Relaxed structures: P63/mmc Ti3AlC2(0001) on Fm-3m Li3Sb(111)

9 cells of Ti3AlC2(0001) on 4 of Li3Sb(111), with [1-210] along [10-1]; the film is strained by +0.3% and +0.3% in the plane and −0.1% along its normal. The learned potential PET-MAD placed the film on the substrate, for up to three pairs of terminations. DFT then relaxed up to 6 Å on each side of the interface, with the rest of the substrate held and the rest of the film rigid, and the same atoms of each slab alone.

The interface (18 Al, 36 C, 72 Li, 24 Sb and 54 Ti atoms), relaxed in r2SCAN+rVV10:
204
Lattice="-9.2287 0 0 4.6144 -7.9923 0 0 0 53.76" pbc="T T F"
Li 2.293 -4.01 7.085
Li -0.014 -0.013 7.085
Li -2.163 -6.582 7.509
Li -4.47 -2.586 7.509
Li 2.133 -6.767 7.617
Li -0.175 -2.771 7.617
Sb -4.688 -5.374 8.237
Sb -6.995 -1.378 8.237
Sb 0.051 -5.304 8.496
Sb -2.256 -1.308 8.496
Li -2.347 -4.027 9.121
Li -4.654 -0.03 9.121
Li -4.604 -7.988 9.523
Li -6.911 -3.992 9.523
Li 2.213 -6.719 10.324
Li -0.094 -2.723 10.324
Li -2.199 -6.615 10.375
Li -4.506 -2.619 10.375
Li -4.626 -5.342 11.186
Li -6.934 -1.346 11.186
Li 0.023 -5.318 11.285
Li -2.284 -1.322 11.285
Sb -2.307 -3.996 12.192
Sb 2.307 -3.996 12.192
Sb -4.614 0 12.192
Sb 0 0 12.192
Li -2.307 -6.66 13.134
Li 2.307 -6.66 13.134
Li -4.614 -2.664 13.134
Li 0 -2.664 13.134
Li -4.614 -5.328 14.076
Li 0 -5.328 14.076
Li -6.921 -1.332 14.076
Li -2.307 -1.332 14.076
Li -2.307 -3.996 15.018
Li 2.307 -3.996 15.018
Li -4.614 0 15.018
Li 0 0 15.018
Sb -2.307 -6.66 15.96
Sb 2.307 -6.66 15.96
Sb -4.614 -2.664 15.96
Sb 0 -2.664 15.96
Li -4.614 -5.328 16.901
Li 0 -5.328 16.901
Li -6.921 -1.332 16.901
Li -2.307 -1.332 16.901
Li -2.307 -3.996 17.843
Li 2.307 -3.996 17.843
Li -4.614 0 17.843
Li 0 0 17.843
Li -2.307 -6.66 18.785
Li 2.307 -6.66 18.785
Li -4.614 -2.664 18.785
Li 0 -2.664 18.785
Sb -4.614 -5.328 19.727
Sb 0 -5.328 19.727
Sb -6.921 -1.332 19.727
Sb -2.307 -1.332 19.727
Li -2.307 -3.996 20.669
Li 2.307 -3.996 20.669
Li -4.614 0 20.669
Li 0 0 20.669
Li -2.307 -6.66 21.611
Li 2.307 -6.66 21.611
Li -4.614 -2.664 21.611
Li 0 -2.664 21.611
Li -4.614 -5.328 22.553
Li 0 -5.328 22.553
Li -6.921 -1.332 22.553
Li -2.307 -1.332 22.553
Sb -2.277 -4.01 23.427
Sb 2.256 -3.99 23.44
Sb -0.003 -7.909 23.509
Sb -4.657 -7.903 23.578
Li -4.621 -2.577 24.309
Li -2.405 -6.606 24.43
Li 2.322 -6.577 24.352
Li -0.064 -2.477 24.399
Li 0.033 -5.323 25.093
Li -4.74 -5.07 25.281
Li -2.934 -0.738 25.794
Li -2.13 -3.589 26.03
Li -7.098 -3.255 25.999
Li -5.758 -0.457 25.994
Li 0.102 -0.283 26.697
Sb -4.558 -2.871 27.057
Li 0.088 -5.762 27.798
Sb 0.062 -2.984 28.067
Sb -2.349 -7.059 28.203
Sb 2.546 -7.094 28.215
Li -4.535 -5.467 28.16
Li 2.462 -4.343 28.307
Li -2.338 -1.754 28.264
Li -6.739 -1.742 28.286
Li -2.346 -4.314 28.388
Li -4.512 -0.409 28.362
Ti -4.547 -2.966 30.563
Ti 0.068 -0.301 30.582
Ti -2.99 -5.639 30.714
Ti 0.079 -5.64 30.691
Ti 3.136 -5.629 30.706
Ti -1.451 -2.985 30.709
Ti 1.604 -2.991 30.71
Ti -6.072 -0.298 30.72
Ti -3.01 -0.301 30.718
C -4.54 -6.539 31.691
C -1.451 -6.516 31.749
C 1.605 -6.518 31.747
C 0.075 -3.875 31.745
C -6.066 -3.848 31.714
C -3.014 -3.849 31.709
C -7.631 -1.191 31.692
C -4.541 -1.216 31.719
C -1.448 -1.191 31.696
Ti -3.013 -7.419 33.024
Ti 0.076 -7.417 33.043
Ti 3.162 -7.417 33.024
Ti -4.54 -4.737 33.021
Ti -1.466 -4.746 33.039
Ti 1.619 -4.745 33.041
Ti -6.071 -2.089 33.022
Ti -3.008 -2.089 33.022
Ti 0.075 -2.069 33.023
C -3.002 -5.636 34.308
C 0.076 -5.635 34.31
C 3.155 -5.635 34.307
C -4.539 -2.971 34.303
C -1.462 -2.969 34.309
C 1.613 -2.969 34.309
C -6.079 -0.308 34.309
C -2.998 -0.309 34.308
C 0.076 -0.307 34.302
Ti -4.538 -6.524 35.38
Ti -1.462 -6.524 35.38
Ti 1.615 -6.524 35.38
Ti -6.076 -3.86 35.38
Ti -3 -3.86 35.38
Ti 0.076 -3.86 35.38
Ti -7.614 -1.196 35.38
Ti -4.538 -1.196 35.38
Ti -1.462 -1.196 35.38
Al -2.998 -7.408 37.66
Al 0.078 -7.408 37.66
Al 3.155 -7.408 37.66
Al -4.536 -4.744 37.66
Al -1.46 -4.744 37.66
Al 1.617 -4.744 37.66
Al -6.074 -2.079 37.66
Al -2.998 -2.079 37.66
Al 0.078 -2.079 37.66
Ti -4.534 -6.516 39.942
Ti -1.458 -6.516 39.942
Ti 1.618 -6.516 39.942
Ti -6.072 -3.851 39.942
Ti -2.996 -3.851 39.942
Ti 0.08 -3.851 39.942
Ti -7.61 -1.187 39.942
Ti -4.534 -1.187 39.942
Ti -1.458 -1.187 39.942
C -2.996 -5.628 41.017
C 0.081 -5.628 41.017
C 3.157 -5.628 41.017
C -4.534 -2.964 41.017
C -1.457 -2.964 41.017
C 1.619 -2.964 41.017
C -6.072 -0.3 41.017
C -2.996 -0.3 41.017
C 0.081 -0.3 41.017
Ti -2.998 -7.404 42.305
Ti 0.078 -7.404 42.305
Ti 3.155 -7.404 42.305
Ti -4.536 -4.74 42.305
Ti -1.46 -4.74 42.305
Ti 1.617 -4.74 42.305
Ti -6.074 -2.076 42.305
Ti -2.998 -2.076 42.305
Ti 0.078 -2.076 42.305
C -4.534 -6.516 43.585
C -1.458 -6.516 43.585
C 1.618 -6.516 43.585
C -6.072 -3.852 43.585
C -2.996 -3.852 43.585
C 0.08 -3.852 43.585
C -7.61 -1.188 43.585
C -4.534 -1.188 43.585
C -1.458 -1.188 43.585
Ti -2.997 -5.628 44.668
Ti 0.079 -5.628 44.668
Ti 3.155 -5.628 44.668
Ti -4.535 -2.964 44.668
Ti -1.459 -2.964 44.668
Ti 1.617 -2.964 44.668
Ti -6.073 -0.3 44.668
Ti -2.997 -0.3 44.668
Ti 0.079 -0.3 44.668
Al -2.995 -7.397 46.905
Al 0.081 -7.397 46.905
Al 3.157 -7.397 46.905
Al -4.533 -4.733 46.905
Al -1.457 -4.733 46.905
Al 1.619 -4.733 46.905
Al -6.072 -2.069 46.905
Al -2.995 -2.069 46.905
Al 0.081 -2.069 46.905

The strained slab of P63/mmc Ti3AlC2(0001) alone (18 Al, 36 C and 54 Ti atoms), relaxed in r2SCAN+rVV10:
108
Lattice="-9.2287 0 0 4.6144 -7.9923 0 0 0 30.24" pbc="T T F"
Ti -3.037 -5.583 7.018
Ti 0.04 -5.582 7.018
Ti 3.116 -5.582 7.018
Ti -4.575 -2.918 7.018
Ti -1.499 -2.918 7.018
Ti 1.577 -2.918 7.018
Ti -6.113 -0.254 7.018
Ti -3.037 -0.255 7.018
Ti 0.04 -0.254 7.019
C -4.577 -6.47 8.031
C -1.5 -6.469 8.031
C 1.576 -6.47 8.031
C -6.115 -3.805 8.031
C -3.039 -3.805 8.031
C 0.038 -3.805 8.031
C -7.653 -1.141 8.031
C -4.577 -1.141 8.031
C -1.5 -1.141 8.031
Ti -3.038 -7.357 9.359
Ti 0.038 -7.357 9.359
Ti 3.114 -7.357 9.359
Ti -4.576 -4.693 9.359
Ti -1.5 -4.693 9.359
Ti 1.576 -4.693 9.359
Ti -6.114 -2.029 9.359
Ti -3.038 -2.029 9.359
Ti 0.038 -2.029 9.359
C -3.037 -5.582 10.636
C 0.039 -5.582 10.636
C 3.115 -5.582 10.636
C -4.576 -2.918 10.636
C -1.499 -2.918 10.636
C 1.577 -2.918 10.636
C -6.114 -0.254 10.636
C -3.037 -0.254 10.636
C 0.039 -0.254 10.636
Ti -4.576 -6.47 11.706
Ti -1.5 -6.47 11.706
Ti 1.577 -6.47 11.706
Ti -6.114 -3.806 11.706
Ti -3.038 -3.806 11.706
Ti 0.039 -3.806 11.706
Ti -7.652 -1.142 11.706
Ti -4.576 -1.142 11.706
Ti -1.5 -1.142 11.706
Al -3.036 -7.354 13.986
Al 0.041 -7.354 13.986
Al 3.117 -7.354 13.986
Al -4.574 -4.69 13.986
Al -1.498 -4.69 13.986
Al 1.579 -4.69 13.986
Al -6.112 -2.026 13.986
Al -3.036 -2.026 13.986
Al 0.041 -2.026 13.986
Ti -4.572 -6.462 16.267
Ti -1.496 -6.462 16.267
Ti 1.581 -6.462 16.267
Ti -6.11 -3.798 16.267
Ti -3.034 -3.798 16.267
Ti 0.042 -3.798 16.267
Ti -7.648 -1.133 16.267
Ti -4.572 -1.133 16.267
Ti -1.496 -1.133 16.267
C -3.034 -5.574 17.343
C 0.043 -5.574 17.343
C 3.119 -5.574 17.343
C -4.572 -2.91 17.343
C -1.495 -2.91 17.343
C 1.581 -2.91 17.343
C -6.11 -0.246 17.343
C -3.034 -0.246 17.343
C 0.043 -0.246 17.343
Ti -3.036 -7.351 18.63
Ti 0.04 -7.351 18.63
Ti 3.117 -7.351 18.63
Ti -4.574 -4.686 18.63
Ti -1.498 -4.686 18.63
Ti 1.579 -4.686 18.63
Ti -6.112 -2.022 18.63
Ti -3.036 -2.022 18.63
Ti 0.04 -2.022 18.63
C -4.572 -6.463 19.91
C -1.496 -6.463 19.91
C 1.581 -6.463 19.91
C -6.11 -3.799 19.91
C -3.034 -3.799 19.91
C 0.042 -3.799 19.91
C -7.648 -1.135 19.91
C -4.572 -1.135 19.91
C -1.496 -1.135 19.91
Ti -3.035 -5.574 20.993
Ti 0.041 -5.574 20.993
Ti 3.117 -5.574 20.993
Ti -4.573 -2.91 20.993
Ti -1.497 -2.91 20.993
Ti 1.579 -2.91 20.993
Ti -6.111 -0.246 20.993
Ti -3.035 -0.246 20.993
Ti 0.041 -0.246 20.993
Al -3.033 -7.343 23.23
Al 0.043 -7.343 23.23
Al 3.119 -7.343 23.23
Al -4.571 -4.679 23.23
Al -1.495 -4.679 23.23
Al 1.581 -4.679 23.23
Al -6.109 -2.015 23.23
Al -3.033 -2.015 23.23
Al 0.043 -2.015 23.23

The interface (18 Al, 36 C, 72 Li, 24 Sb and 54 Ti atoms), relaxed in r2SCAN+rVV10:
204
Lattice="-9.2287 0 0 4.6144 -7.9923 0 0 0 53.76" pbc="T T F"
Li 2.293 -4.01 6.88
Li -0.014 -0.013 6.88
Li -2.163 -6.582 7.305
Li -4.47 -2.586 7.305
Li 2.133 -6.767 7.413
Li -0.175 -2.771 7.413
Sb -4.688 -5.374 8.032
Sb -6.995 -1.378 8.032
Sb 0.051 -5.304 8.292
Sb -2.256 -1.308 8.292
Li -2.347 -4.027 8.916
Li -4.654 -0.03 8.916
Li -4.604 -7.988 9.318
Li -6.911 -3.992 9.318
Li 2.213 -6.719 10.119
Li -0.094 -2.723 10.119
Li -2.199 -6.615 10.171
Li -4.506 -2.619 10.171
Li -4.626 -5.342 10.981
Li -6.934 -1.346 10.981
Li 0.023 -5.318 11.08
Li -2.284 -1.322 11.08
Sb -2.307 -3.996 11.987
Sb 2.307 -3.996 11.987
Sb -4.614 0 11.987
Sb 0 0 11.987
Li -2.307 -6.66 12.929
Li 2.307 -6.66 12.929
Li -4.614 -2.664 12.929
Li 0 -2.664 12.929
Li -4.614 -5.328 13.871
Li 0 -5.328 13.871
Li -6.921 -1.332 13.871
Li -2.307 -1.332 13.871
Li -2.307 -3.996 14.813
Li 2.307 -3.996 14.813
Li -4.614 0 14.813
Li 0 0 14.813
Sb -2.307 -6.66 15.755
Sb 2.307 -6.66 15.755
Sb -4.614 -2.664 15.755
Sb 0 -2.664 15.755
Li -4.614 -5.328 16.697
Li 0 -5.328 16.697
Li -6.921 -1.332 16.697
Li -2.307 -1.332 16.697
Li -2.307 -3.996 17.639
Li 2.307 -3.996 17.639
Li -4.614 0 17.639
Li 0 0 17.639
Li -2.307 -6.66 18.581
Li 2.307 -6.66 18.581
Li -4.614 -2.664 18.581
Li 0 -2.664 18.581
Sb -4.614 -5.328 19.522
Sb 0 -5.328 19.522
Sb -6.921 -1.332 19.522
Sb -2.307 -1.332 19.522
Li -2.307 -3.996 20.464
Li 2.307 -3.996 20.464
Li -4.614 0 20.464
Li 0 0 20.464
Li -2.307 -6.66 21.406
Li 2.307 -6.66 21.406
Li -4.614 -2.664 21.406
Li 0 -2.664 21.406
Li -4.614 -5.328 22.348
Li 0 -5.328 22.348
Li -6.921 -1.332 22.348
Li -2.307 -1.332 22.348
Sb -4.589 -7.975 23.225
Sb -0.028 -7.974 23.222
Sb -6.921 -3.991 23.217
Sb -2.307 -4.023 23.225
Li 2.308 -6.811 24.14
Li -4.471 -2.579 24.14
Li -0.131 -2.584 24.139
Li -2.302 -6.656 24.199
Li -5.277 -4.931 25.32
Li 0.684 -4.929 25.329
Li -6.913 -2.096 25.321
Li -2.294 -1.322 25.851
Li -4.41 -7.874 25.978
Li -0.189 -7.867 25.978
Li -2.294 -4.213 25.987
Sb 2.316 -6.639 26.966
Sb -4.612 -2.656 26.966
Sb 0.021 -2.66 26.97
Sb -2.3 -6.655 27.57
Li -6.91 -3.988 27.695
Li -4.616 -5.297 28.177
Li 0.023 -5.316 28.171
Li -6.894 -1.343 28.176
Li -2.292 -3.169 28.401
Li -3.882 -0.397 28.389
Li -0.647 -0.366 28.397
Al -2.251 -6.656 30.424
Al 0.881 -6.771 30.733
Al 3.843 -6.76 30.744
Al -6.867 -3.985 30.674
Al -3.72 -3.878 30.742
Al -0.787 -3.875 30.732
Al -5.191 -1.303 30.736
Al 0.693 -1.309 30.738
Al -2.25 -1.317 30.779
Ti -3.794 -7.532 32.936
Ti -0.718 -7.532 32.933
Ti -5.334 -4.867 32.926
Ti -2.256 -4.869 32.936
Ti 0.819 -4.868 32.917
Ti -6.871 -2.204 32.917
Ti 2.356 -7.534 32.97
Ti -3.793 -2.201 32.97
Ti -0.721 -2.203 32.967
C -3.795 -5.756 34.015
C -0.718 -5.756 34.011
C 2.357 -5.747 34.022
C -5.341 -3.096 34.022
C -2.256 -3.104 34.041
C 0.828 -3.097 34.019
C -6.871 -0.428 34.011
C -3.805 -0.422 34.042
C -0.708 -0.423 34.04
Ti -5.329 -6.641 35.306
Ti -2.255 -6.645 35.301
Ti 0.818 -6.641 35.304
Ti -6.87 -3.981 35.298
Ti -3.795 -3.984 35.306
Ti -0.715 -3.985 35.305
Ti -8.403 -1.316 35.305
Ti -5.336 -1.315 35.304
Ti -2.255 -1.316 35.314
C -3.792 -7.534 36.596
C -0.716 -7.534 36.596
C 2.36 -7.534 36.596
C -5.331 -4.869 36.596
C -2.254 -4.869 36.596
C 0.822 -4.869 36.596
C -6.869 -2.205 36.596
C -3.792 -2.205 36.596
C -0.716 -2.205 36.596
Ti -3.792 -5.757 37.671
Ti -0.716 -5.757 37.671
Ti 2.361 -5.757 37.671
Ti -5.33 -3.093 37.671
Ti -2.254 -3.093 37.671
Ti 0.823 -3.093 37.671
Ti -6.868 -0.429 37.671
Ti -3.792 -0.429 37.671
Ti -0.716 -0.429 37.671
Al -5.334 -6.645 39.953
Al -2.258 -6.645 39.953
Al 0.818 -6.645 39.953
Al -6.873 -3.981 39.953
Al -3.796 -3.981 39.953
Al -0.72 -3.981 39.953
Al -8.411 -1.317 39.953
Al -5.334 -1.317 39.953
Al -2.258 -1.317 39.953
Ti -3.801 -5.758 42.234
Ti -0.725 -5.758 42.234
Ti 2.352 -5.758 42.234
Ti -5.339 -3.094 42.234
Ti -2.263 -3.094 42.234
Ti 0.814 -3.094 42.234
Ti -6.877 -0.429 42.234
Ti -3.801 -0.429 42.234
Ti -0.725 -0.429 42.234
C -3.799 -7.533 43.301
C -0.723 -7.533 43.301
C 2.353 -7.533 43.301
C -5.337 -4.869 43.301
C -2.261 -4.869 43.301
C 0.815 -4.869 43.301
C -6.876 -2.205 43.301
C -3.799 -2.205 43.301
C -0.723 -2.205 43.301
Ti -5.339 -6.645 44.579
Ti -2.262 -6.645 44.579
Ti 0.814 -6.645 44.579
Ti -6.877 -3.981 44.579
Ti -3.8 -3.981 44.579
Ti -0.724 -3.981 44.579
Ti -8.415 -1.317 44.579
Ti -5.339 -1.317 44.579
Ti -2.262 -1.317 44.579
C -3.801 -5.758 45.894
C -0.725 -5.758 45.894
C 2.351 -5.758 45.894
C -5.34 -3.094 45.894
C -2.263 -3.094 45.894
C 0.813 -3.094 45.894
C -6.878 -0.43 45.894
C -3.801 -0.43 45.894
C -0.725 -0.43 45.894
Ti -3.802 -7.535 46.927
Ti -0.725 -7.535 46.927
Ti 2.351 -7.535 46.927
Ti -5.34 -4.871 46.927
Ti -2.264 -4.871 46.927
Ti 0.813 -4.871 46.927
Ti -6.878 -2.207 46.927
Ti -3.802 -2.207 46.927
Ti -0.725 -2.207 46.927

The strained slab of P63/mmc Ti3AlC2(0001) alone (18 Al, 36 C and 54 Ti atoms), relaxed in r2SCAN+rVV10:
108
Lattice="-9.2287 0 0 4.6144 -7.9923 0 0 0 30.24" pbc="T T F"
Al -5.323 -6.646 7.011
Al -2.247 -6.644 7.01
Al 0.832 -6.645 7.01
Al -6.86 -3.981 7.013
Al -3.785 -3.981 7.011
Al -0.708 -3.981 7.011
Al -8.399 -1.317 7.01
Al -5.322 -1.318 7.01
Al -2.246 -1.317 7.011
Ti -3.788 -7.531 9.247
Ti -0.712 -7.532 9.246
Ti 2.364 -7.531 9.247
Ti -5.326 -4.867 9.247
Ti -2.25 -4.867 9.247
Ti 0.826 -4.868 9.247
Ti -6.865 -2.203 9.247
Ti -3.788 -2.203 9.247
Ti -0.712 -2.203 9.247
C -3.788 -5.756 10.33
C -0.711 -5.756 10.33
C 2.365 -5.756 10.33
C -5.326 -3.092 10.331
C -2.25 -3.091 10.331
C 0.827 -3.092 10.331
C -6.864 -0.428 10.331
C -3.788 -0.428 10.331
C -0.712 -0.428 10.331
Ti -5.326 -6.644 11.61
Ti -2.249 -6.643 11.61
Ti 0.826 -6.643 11.61
Ti -6.864 -3.979 11.61
Ti -3.788 -3.979 11.61
Ti -0.712 -3.979 11.61
Ti -8.402 -1.315 11.61
Ti -5.326 -1.315 11.609
Ti -2.249 -1.315 11.61
C -3.788 -7.532 12.899
C -0.712 -7.532 12.899
C 2.364 -7.532 12.899
C -5.326 -4.868 12.899
C -2.25 -4.868 12.899
C 0.826 -4.868 12.899
C -6.865 -2.204 12.899
C -3.788 -2.204 12.899
C -0.712 -2.204 12.899
Ti -3.788 -5.756 13.974
Ti -0.712 -5.756 13.974
Ti 2.365 -5.756 13.974
Ti -5.326 -3.092 13.974
Ti -2.25 -3.092 13.974
Ti 0.827 -3.092 13.974
Ti -6.864 -0.428 13.974
Ti -3.788 -0.428 13.974
Ti -0.712 -0.428 13.974
Al -5.33 -6.644 16.256
Al -2.254 -6.644 16.256
Al 0.822 -6.644 16.256
Al -6.868 -3.98 16.256
Al -3.792 -3.98 16.256
Al -0.716 -3.98 16.256
Al -8.406 -1.316 16.256
Al -5.33 -1.316 16.256
Al -2.254 -1.316 16.256
Ti -3.797 -5.757 18.537
Ti -0.721 -5.757 18.537
Ti 2.356 -5.757 18.537
Ti -5.335 -3.092 18.537
Ti -2.259 -3.092 18.537
Ti 0.818 -3.092 18.537
Ti -6.873 -0.428 18.537
Ti -3.797 -0.428 18.537
Ti -0.721 -0.428 18.537
C -3.795 -7.532 19.604
C -0.719 -7.532 19.604
C 2.357 -7.532 19.604
C -5.333 -4.868 19.604
C -2.257 -4.868 19.604
C 0.819 -4.868 19.604
C -6.872 -2.204 19.604
C -3.795 -2.204 19.604
C -0.719 -2.204 19.604
Ti -5.335 -6.644 20.882
Ti -2.258 -6.644 20.882
Ti 0.818 -6.644 20.882
Ti -6.873 -3.979 20.882
Ti -3.796 -3.979 20.882
Ti -0.72 -3.979 20.882
Ti -8.411 -1.315 20.882
Ti -5.335 -1.315 20.882
Ti -2.258 -1.315 20.882
C -3.797 -5.757 22.196
C -0.721 -5.757 22.196
C 2.355 -5.757 22.196
C -5.335 -3.093 22.196
C -2.259 -3.093 22.196
C 0.817 -3.093 22.196
C -6.873 -0.429 22.196
C -3.797 -0.429 22.196
C -0.721 -0.429 22.196
Ti -3.798 -7.534 23.23
Ti -0.721 -7.534 23.23
Ti 2.355 -7.534 23.23
Ti -5.336 -4.87 23.23
Ti -2.259 -4.87 23.23
Ti 0.817 -4.87 23.23
Ti -6.874 -2.206 23.23
Ti -3.798 -2.206 23.23
Ti -0.721 -2.206 23.23
